Relaxed structures from a DFT study of Cu on Ga's site in Ga2O3 (C2/m)

They can include metastable forms and reference structures, such as a clean host or a free molecule. Learned potentials proposed many of the starting structures, and made any amorphous part.

A periodic cell (CuGa67O102, charge -1, net moment 1 μB), relaxed in DD-r2SCAN (26.5% exact exchange):
170
Lattice="-3.3153 -4.5262 -11.2031 -1.3831 -12.0698 5.6015 -10.7797 6.0349 -5.6015" pbc="T T T"
Ga -13.402 1.505 -15.155
O -12.958 -4.525 -13.395
O -12.957 -1.512 -13.394
O -12.954 1.501 -13.392
Ga -10.099 -0.003 -12.85
Ga -10.1 -3.02 -12.85
O -9.105 -4.523 -12.574
O -9.117 -1.514 -12.563
Ga -13.292 -6.037 -12.244
Ga -13.312 -3.018 -12.243
Ga -13.31 -0.005 -12.242
O -11.42 -6.034 -11.567
O -5.331 -4.524 -11.566
O -11.434 -3.016 -11.566
O -11.432 -0.007 -11.563
O -7.373 -6.029 -10.853
O -13.448 -7.545 -10.849
O -13.467 -4.524 -10.847
O -7.378 -3.023 -10.838
O -13.473 -1.51 -10.846
Ga -11.586 -10.563 -10.163
Ga -11.569 -7.544 -10.158
Ga -5.505 -6.032 -10.163
Ga -11.592 -4.524 -10.167
Ga -5.492 -3.012 -10.169
Ga -11.595 -1.509 -10.168
Ga -11.592 1.506 -10.168
O -9.702 -4.518 -9.866
O -9.673 -7.542 -9.835
O -3.605 -6.037 -9.847
O -9.7 -1.511 -9.839
O -9.71 1.496 -9.827
Ga -8.708 -0.004 -9.557
Ga -8.695 -9.064 -9.536
Ga -8.696 -6.02 -9.54
Ga -8.71 -3.02 -9.547
O -11.934 -12.075 -9.012
O -11.929 -9.056 -9.015
O -5.839 -7.543 -9.022
O -11.93 -6.031 -9.018
O -5.81 -4.514 -9.024
O -11.939 -3.014 -9.016
O -5.829 -1.511 -9.009
O -11.944 -0.002 -9.016
O -11.926 3.02 -9.017
O -8.256 -12.096 -7.782
O -8.167 -9.175 -7.831
O -8.163 -5.909 -7.838
O -8.254 -2.99 -7.789
O -8.258 0.006 -7.791
Ga -5.392 -13.579 -7.251
Ga -5.405 -10.563 -7.252
Ga -11.452 -9.046 -7.251
Ga -11.449 -6.041 -7.254
Ga -5.399 -4.525 -7.253
Ga -11.476 -3.015 -7.255
Ga -11.48 0.002 -7.257
Ga -11.476 3.019 -7.255
Ga -5.439 -7.544 -7.244
Ga -5.383 -1.51 -7.247
O -4.405 -12.071 -6.971
O -10.496 -10.572 -6.964
O -4.425 -9.048 -6.972
O -10.478 -7.544 -7
O -4.422 -6.042 -6.972
O -10.492 -4.515 -6.97
O -4.398 -3.019 -6.967
O -10.496 -1.503 -6.969
O -10.495 1.509 -6.965
O -10.49 4.526 -6.967
Cu -8.574 -7.543 -6.653
Ga -8.6 -13.584 -6.626
Ga -8.588 -10.557 -6.635
Ga -8.583 -4.53 -6.641
Ga -2.506 -3.02 -6.641
Ga -8.595 -1.503 -6.636
Ga -8.596 1.509 -6.638
O -6.713 -13.593 -5.956
O -12.797 -9.057 -5.963
O -12.792 -6.032 -5.964
O -6.711 -1.49 -5.959
O -6.717 1.51 -5.956
O -6.699 -10.601 -5.943
O -6.726 -7.544 -5.933
O -6.696 -4.486 -5.947
O -8.759 -12.106 -5.234
O -8.749 -9.189 -5.185
O -8.747 -5.905 -5.191
O -2.685 -4.527 -5.244
O -8.754 -2.983 -5.243
O -2.667 -1.507 -5.245
O -8.761 0.008 -5.243
O -8.762 3.014 -5.24
Ga -6.88 -12.07 -4.56
Ga -6.915 -9.054 -4.567
Ga -12.951 -7.545 -4.572
Ga -6.913 -6.032 -4.569
Ga -6.88 -3.015 -4.565
Ga -6.881 0.001 -4.565
Ga -6.887 3.017 -4.563
O -4.976 -15.085 -4.242
O -4.978 -12.079 -4.233
O -5.004 -9.052 -4.232
O -11.057 -7.546 -4.243
O -5.003 -6.031 -4.236
O -11.084 -4.52 -4.228
O -4.981 -3.002 -4.237
O -11.07 -1.514 -4.244
O -4.984 0.006 -4.234
O -11.074 1.506 -4.245
Ga -3.989 -13.581 -3.952
Ga -4.017 -10.558 -3.952
Ga -10.085 -9.07 -3.954
Ga -4.025 -7.541 -3.954
Ga -10.079 -6.026 -3.956
Ga -4.019 -4.524 -3.955
Ga -10.08 -3.021 -3.96
Ga -3.992 -1.5 -3.952
Ga -10.093 -0.003 -3.955
Ga -10.093 3.014 -3.953
O -7.198 -10.578 -3.392
O -7.247 -7.543 -3.401
O -7.201 -4.507 -3.397
O -7.223 -1.502 -3.411
O -7.23 1.507 -3.412
O -3.543 -13.581 -2.189
O -3.558 -10.557 -2.189
O -9.648 -9.055 -2.183
O -3.561 -7.541 -2.191
O -9.644 -6.034 -2.184
O -3.557 -4.523 -2.194
O -9.633 -3.018 -2.194
O -3.545 -1.506 -2.19
O -3.553 1.505 -2.183
Ga -6.762 -10.566 -1.636
Ga -6.779 -7.543 -1.648
Ga -6.764 -4.522 -1.64
Ga -6.773 -1.507 -1.649
O -5.79 -9.049 -1.351
O -5.789 -6.038 -1.362
O -11.869 -4.525 -1.364
O -5.785 -3.01 -1.356
O -5.777 -12.075 -1.349
Ga -3.881 -12.071 -1.039
Ga -3.897 -9.047 -1.036
Ga -9.978 -7.544 -1.04
Ga -3.897 -6.031 -1.036
Ga -9.971 -4.525 -1.039
Ga -3.892 -3.015 -1.034
Ga -3.895 -0.002 -1.032
O -2.025 -9.048 -0.361
O -8.108 -7.549 -0.358
O -2.025 -6.036 -0.364
O -8.1 -4.524 -0.358
O -2.02 -3.017 -0.362
O -4.058 -10.56 0.362
O -4.063 -7.543 0.364
O -10.141 -6.037 0.36
O -4.061 -4.528 0.35
Ga -2.187 -10.562 1.037
Ga -2.186 -7.549 1.035
Ga -2.194 -4.528 1.04
O -6.382 -6.042 1.343
O -6.375 -9.051 1.367
Ga -5.385 -10.555 1.656
Ga -5.391 -7.539 1.662
O -2.526 -12.074 2.186
O -2.534 -9.054 2.191
O -2.504 -6.046 2.18
Ga -2.074 -12.068 3.949

A periodic cell (CuGa67O102, net moment 2 μB), relaxed in r2SCAN:
170
Lattice="-3.3555 -4.5596 -11.2827 -1.3864 -12.1589 5.6413 -10.8701 6.0794 -5.6413" pbc="T T T"
Ga -13.527 1.519 -15.261
O -13.061 -4.558 -13.487
O -13.059 -1.521 -13.488
O -13.062 1.517 -13.487
Ga -10.186 -3.038 -12.945
Ga -10.185 0.002 -12.945
O -9.194 -4.558 -12.656
O -9.192 -1.519 -12.658
Ga -13.411 -6.079 -12.329
Ga -13.415 -3.039 -12.329
Ga -13.415 -0.002 -12.33
O -11.522 -6.079 -11.64
O -5.393 -4.56 -11.641
O -11.521 -3.04 -11.64
O -11.521 -0.001 -11.641
O -13.577 -7.599 -10.924
O -7.451 -6.08 -10.921
O -13.578 -4.558 -10.925
O -7.448 -3.04 -10.924
O -13.576 -1.52 -10.924
Ga -11.686 -10.637 -10.235
Ga -11.689 -7.599 -10.233
Ga -5.56 -6.079 -10.239
Ga -11.686 -4.56 -10.236
Ga -5.559 -3.039 -10.235
Ga -11.686 -1.521 -10.237
Ga -11.687 1.518 -10.239
O -9.778 -7.6 -9.908
O -3.649 -6.08 -9.909
O -9.774 -4.566 -9.9
O -9.775 -1.523 -9.906
O -9.775 1.518 -9.908
Ga -8.781 -9.111 -9.606
Ga -8.782 -6.088 -9.606
Ga -8.783 -3.044 -9.617
Ga -8.783 -0.003 -9.618
O -12.038 -12.158 -9.077
O -12.042 -9.12 -9.077
O -5.912 -7.6 -9.086
O -12.042 -6.078 -9.077
O -5.912 -4.56 -9.077
O -12.039 -3.04 -9.078
O -5.91 -1.52 -9.077
O -12.038 -0.001 -9.078
O -12.037 3.039 -9.08
O -8.313 -12.156 -7.845
O -8.286 -9.123 -7.838
O -8.286 -6.076 -7.838
O -8.313 -3.042 -7.844
O -8.316 -0.001 -7.845
Ga -5.443 -13.679 -7.304
Ga -5.445 -10.638 -7.304
Ga -11.56 -9.117 -7.305
Ga -5.46 -7.6 -7.314
Ga -11.56 -6.081 -7.305
Ga -5.444 -4.561 -7.303
Ga -11.57 -3.041 -7.305
Ga -5.442 -1.521 -7.304
Ga -11.571 -0.001 -7.305
Ga -11.572 3.039 -7.306
O -4.451 -12.158 -7.017
O -10.575 -10.64 -7.017
O -4.457 -9.115 -7.018
O -10.57 -7.599 -7.031
O -4.457 -6.085 -7.017
O -10.575 -4.558 -7.017
O -4.45 -3.041 -7.017
O -10.578 -1.52 -7.016
O -10.579 1.52 -7.018
O -10.579 4.559 -7.019
Ga -8.668 -13.678 -6.687
Ga -8.666 -10.635 -6.684
Ga -8.666 -4.563 -6.684
Ga -2.538 -3.041 -6.69
Ga -8.667 -1.521 -6.687
Ga -8.669 1.519 -6.687
Cu -8.664 -7.599 -6.635
O -6.779 -13.68 -5.999
O -6.775 -10.643 -5.994
O -12.904 -9.12 -6.003
O -6.777 -7.599 -5.988
O -12.903 -6.08 -6.002
O -6.775 -4.556 -5.994
O -6.778 -1.519 -5.999
O -6.779 1.521 -5.999
O -8.834 -12.159 -5.282
O -8.83 -9.133 -5.278
O -8.83 -6.066 -5.278
O -2.706 -4.56 -5.284
O -8.833 -3.04 -5.281
O -2.705 -1.52 -5.284
O -8.834 0 -5.282
O -8.835 3.04 -5.282
Ga -6.944 -12.159 -4.594
Ga -6.943 -9.12 -4.592
Ga -13.073 -7.6 -4.599
Ga -6.942 -6.077 -4.591
Ga -6.943 -3.038 -4.593
Ga -6.944 0.001 -4.593
Ga -6.944 3.041 -4.593
O -5.035 -15.199 -4.266
O -5.034 -12.159 -4.264
O -5.034 -9.118 -4.264
O -11.162 -7.601 -4.271
O -5.033 -6.08 -4.264
O -11.162 -4.56 -4.267
O -5.033 -3.038 -4.264
O -11.163 -1.52 -4.266
O -5.034 0.001 -4.265
O -11.164 1.519 -4.267
Ga -4.042 -13.68 -3.978
Ga -4.041 -10.639 -3.978
Ga -10.174 -9.119 -3.977
Ga -4.04 -7.599 -3.977
Ga -10.174 -6.082 -3.977
Ga -4.041 -4.558 -3.977
Ga -10.169 -3.04 -3.977
Ga -4.04 -1.518 -3.977
Ga -10.171 0 -3.978
Ga -10.172 3.039 -3.978
O -7.299 -10.639 -3.434
O -7.299 -7.599 -3.435
O -7.298 -4.559 -3.434
O -7.297 -1.519 -3.435
O -7.297 1.521 -3.436
O -3.575 -13.68 -2.205
O -3.575 -10.638 -2.205
O -9.703 -9.119 -2.204
O -3.574 -7.599 -2.203
O -9.704 -6.081 -2.205
O -3.576 -4.56 -2.203
O -9.703 -3.04 -2.204
O -3.575 -1.519 -2.203
O -3.574 1.52 -2.204
Ga -6.829 -10.64 -1.661
Ga -6.83 -7.6 -1.662
Ga -6.83 -4.559 -1.66
Ga -6.83 -1.519 -1.661
O -5.836 -12.159 -1.375
O -5.837 -9.119 -1.375
O -5.838 -6.08 -1.373
O -11.966 -4.56 -1.376
O -5.838 -3.039 -1.376
Ga -3.924 -12.159 -1.048
Ga -3.926 -9.119 -1.046
Ga -10.056 -7.6 -1.044
Ga -3.928 -6.079 -1.044
Ga -10.055 -4.56 -1.046
Ga -3.928 -3.039 -1.044
Ga -3.928 0 -1.045
O -2.036 -9.12 -0.359
O -8.165 -7.598 -0.356
O -2.037 -6.08 -0.358
O -8.166 -4.56 -0.357
O -2.038 -3.04 -0.361
O -4.091 -10.64 0.358
O -4.093 -7.6 0.359
O -10.221 -6.08 0.358
O -4.095 -4.559 0.361
Ga -2.203 -10.64 1.045
Ga -2.203 -7.6 1.047
Ga -2.204 -4.561 1.044
O -6.42 -9.117 1.376
O -6.418 -6.073 1.383
Ga -5.427 -10.637 1.664
Ga -5.427 -7.596 1.665
O -2.553 -12.16 2.203
O -2.555 -9.12 2.205
O -2.556 -6.08 2.205
Ga -2.089 -12.159 3.978

A periodic cell (CuGa67O102, charge -1, net moment 1 μB), relaxed in r2SCAN:
170
Lattice="-3.3555 -4.5596 -11.2827 -1.3864 -12.1589 5.6413 -10.8701 6.0794 -5.6413" pbc="T T T"
Ga -13.526 1.516 -15.261
O -13.067 -4.558 -13.489
O -13.066 -1.523 -13.488
O -13.064 1.511 -13.487
Ga -10.195 -3.042 -12.943
Ga -10.194 -0.002 -12.943
O -9.192 -4.556 -12.665
O -9.204 -1.524 -12.655
Ga -13.412 -6.082 -12.332
Ga -13.432 -3.04 -12.331
Ga -13.431 -0.006 -12.33
O -11.523 -6.078 -11.646
O -5.387 -4.558 -11.647
O -11.537 -3.038 -11.646
O -11.535 -0.007 -11.643
O -13.566 -7.6 -10.928
O -7.445 -6.073 -10.933
O -13.586 -4.557 -10.926
O -7.45 -3.046 -10.918
O -13.593 -1.521 -10.925
Ga -11.687 -10.64 -10.233
Ga -11.669 -7.599 -10.229
Ga -5.561 -6.076 -10.236
Ga -11.694 -4.558 -10.238
Ga -5.547 -3.034 -10.241
Ga -11.698 -1.52 -10.24
Ga -11.695 1.517 -10.24
O -9.758 -7.597 -9.901
O -3.646 -6.082 -9.916
O -9.79 -4.552 -9.934
O -9.788 -1.523 -9.907
O -9.799 1.507 -9.894
Ga -8.773 -9.129 -9.596
Ga -8.774 -6.063 -9.602
Ga -8.79 -3.043 -9.612
Ga -8.788 -0.004 -9.622
O -12.046 -12.163 -9.077
O -12.04 -9.121 -9.078
O -5.907 -7.599 -9.089
O -12.041 -6.076 -9.081
O -5.874 -4.547 -9.089
O -12.053 -3.037 -9.08
O -5.895 -1.523 -9.073
O -12.058 -0.002 -9.08
O -12.04 3.042 -9.083
O -8.228 -9.239 -7.882
O -8.219 -5.951 -7.893
O -8.32 -12.185 -7.836
O -8.318 -3.011 -7.844
O -8.323 0.007 -7.846
Ga -5.443 -13.679 -7.305
Ga -5.457 -10.641 -7.306
Ga -11.545 -9.111 -7.304
Ga -5.495 -7.6 -7.301
Ga -11.542 -6.086 -7.308
Ga -5.452 -4.559 -7.307
Ga -11.574 -3.037 -7.309
Ga -5.433 -1.522 -7.3
Ga -11.578 0.002 -7.311
Ga -11.574 3.041 -7.309
O -4.449 -12.16 -7.023
O -10.585 -10.65 -7.015
O -4.471 -9.113 -7.024
O -10.558 -7.599 -7.05
O -4.468 -6.089 -7.024
O -10.58 -4.548 -7.022
O -4.441 -3.042 -7.019
O -10.586 -1.514 -7.021
O -10.585 1.52 -7.017
O -10.581 4.559 -7.019
Ga -8.675 -13.684 -6.675
Ga -8.663 -10.634 -6.681
Cu -8.646 -7.598 -6.701
Ga -8.657 -4.563 -6.69
Ga -2.534 -3.042 -6.69
Ga -8.67 -1.513 -6.685
Ga -8.672 1.521 -6.687
O -6.772 -13.693 -5.996
O -6.758 -10.679 -5.981
O -12.901 -9.123 -6.004
O -6.795 -7.601 -5.979
O -12.896 -6.078 -6.006
O -6.755 -4.52 -5.985
O -6.77 -1.502 -5.999
O -6.776 1.521 -5.995
O -8.834 -12.196 -5.274
O -2.714 -4.561 -5.284
O -8.829 -3.006 -5.283
O -2.694 -1.518 -5.285
O -8.836 0.008 -5.282
O -8.837 3.037 -5.279
O -8.824 -9.26 -5.221
O -8.822 -5.95 -5.232
Ga -6.939 -12.16 -4.591
Ga -6.978 -9.124 -4.596
Ga -13.056 -7.601 -4.604
Ga -6.976 -6.075 -4.599
Ga -6.939 -3.035 -4.596
Ga -6.94 0.002 -4.596
Ga -6.946 3.039 -4.593
O -5.019 -15.196 -4.271
O -5.022 -12.168 -4.262
O -5.051 -9.118 -4.262
O -11.147 -7.602 -4.271
O -5.05 -6.076 -4.266
O -11.175 -4.554 -4.256
O -5.025 -3.024 -4.265
O -11.161 -1.526 -4.272
O -5.027 0.006 -4.262
O -11.165 1.517 -4.273
Ga -4.025 -13.681 -3.978
Ga -4.055 -10.635 -3.979
Ga -10.168 -9.137 -3.98
Ga -4.063 -7.597 -3.98
Ga -10.161 -6.071 -3.983
Ga -4.056 -4.558 -3.981
Ga -10.163 -3.044 -3.986
Ga -4.027 -1.512 -3.979
Ga -10.176 -0.003 -3.981
Ga -10.176 3.036 -3.978
O -7.266 -10.658 -3.415
O -7.317 -7.599 -3.428
O -7.27 -4.539 -3.421
O -7.292 -1.512 -3.435
O -7.3 1.519 -3.436
O -3.564 -13.682 -2.204
O -3.58 -10.635 -2.205
O -9.717 -9.121 -2.197
O -3.583 -7.597 -2.207
O -9.711 -6.079 -2.199
O -3.58 -4.557 -2.21
O -9.701 -3.04 -2.209
O -3.567 -1.517 -2.205
O -3.574 1.517 -2.199
Ga -6.834 -7.599 -1.663
Ga -6.819 -4.555 -1.653
Ga -6.827 -1.517 -1.662
Ga -6.816 -10.645 -1.649
O -5.822 -12.165 -1.359
O -5.837 -9.116 -1.363
O -5.837 -6.082 -1.375
O -11.962 -4.559 -1.377
O -5.832 -3.031 -1.367
Ga -3.912 -12.16 -1.049
Ga -3.928 -9.114 -1.044
Ga -10.056 -7.6 -1.048
Ga -3.929 -6.076 -1.044
Ga -10.05 -4.558 -1.048
Ga -3.925 -3.037 -1.043
Ga -3.926 -0.002 -1.04
O -2.04 -9.115 -0.361
O -8.17 -7.604 -0.358
O -2.041 -6.081 -0.365
O -8.161 -4.557 -0.357
O -2.036 -3.04 -0.363
O -4.088 -10.638 0.362
O -4.095 -7.599 0.364
O -10.219 -6.081 0.361
O -4.093 -4.561 0.351
Ga -2.201 -10.64 1.046
Ga -2.202 -7.604 1.044
Ga -2.209 -4.562 1.047
O -6.422 -9.118 1.379
O -6.429 -6.085 1.357
Ga -5.424 -10.633 1.67
Ga -5.43 -7.594 1.677
O -2.551 -12.163 2.2
O -2.56 -9.121 2.206
O -2.53 -6.091 2.195
Ga -2.085 -12.157 3.974
